Relaxed surfaces of MoSiO5 (P4/n)

Miller indices refer to the conventional cell with roughly a = 6.3 Å, c = 4.1 Å. A slab's termination, or an adsorbate's site, needn't be the most stable one. Unless it was free, the lattice is the bulk crystal's, which may come from another functional.

A (001) slab (6 Mo, 30 O and 6 Si atoms), relaxed in r2SCAN:
42
Lattice="6.2928 0 0 0 6.2928 0 0 0 29.2358" pbc="T T F"
O 4.72 4.72 7.23
Mo 4.72 4.72 8.887
O 4.912 0.274 9.282
O 4.527 2.872 9.282
O 0.274 4.527 9.282
O 2.872 4.912 9.282
Si 4.72 1.573 10.213
Si 1.573 4.72 10.213
O 3.396 1.394 11.148
O 6.043 1.752 11.148
O 1.752 3.396 11.148
O 1.394 6.043 11.148
Mo 1.573 1.573 11.596
O 4.72 4.72 11.612
O 1.573 1.573 13.287
Mo 4.72 4.72 13.299
O 4.897 0.268 13.677
O 4.543 2.878 13.677
O 0.268 4.543 13.677
O 2.878 4.897 13.677
Si 4.72 1.573 14.618
Si 1.573 4.72 14.618
O 3.415 1.396 15.559
O 6.025 1.75 15.559
O 1.75 3.415 15.559
O 1.396 6.025 15.559
Mo 1.573 1.573 15.937
O 4.72 4.72 15.949
O 1.573 1.573 17.623
Mo 4.72 4.72 17.64
O 4.898 0.25 18.088
O 4.541 2.897 18.088
O 0.25 4.541 18.088
O 2.897 4.898 18.088
Si 4.72 1.573 19.023
Si 1.573 4.72 19.023
O 3.421 1.381 19.954
O 6.019 1.766 19.954
O 1.766 3.421 19.954
O 1.381 6.019 19.954
Mo 1.573 1.573 20.349
O 1.573 1.573 22.006
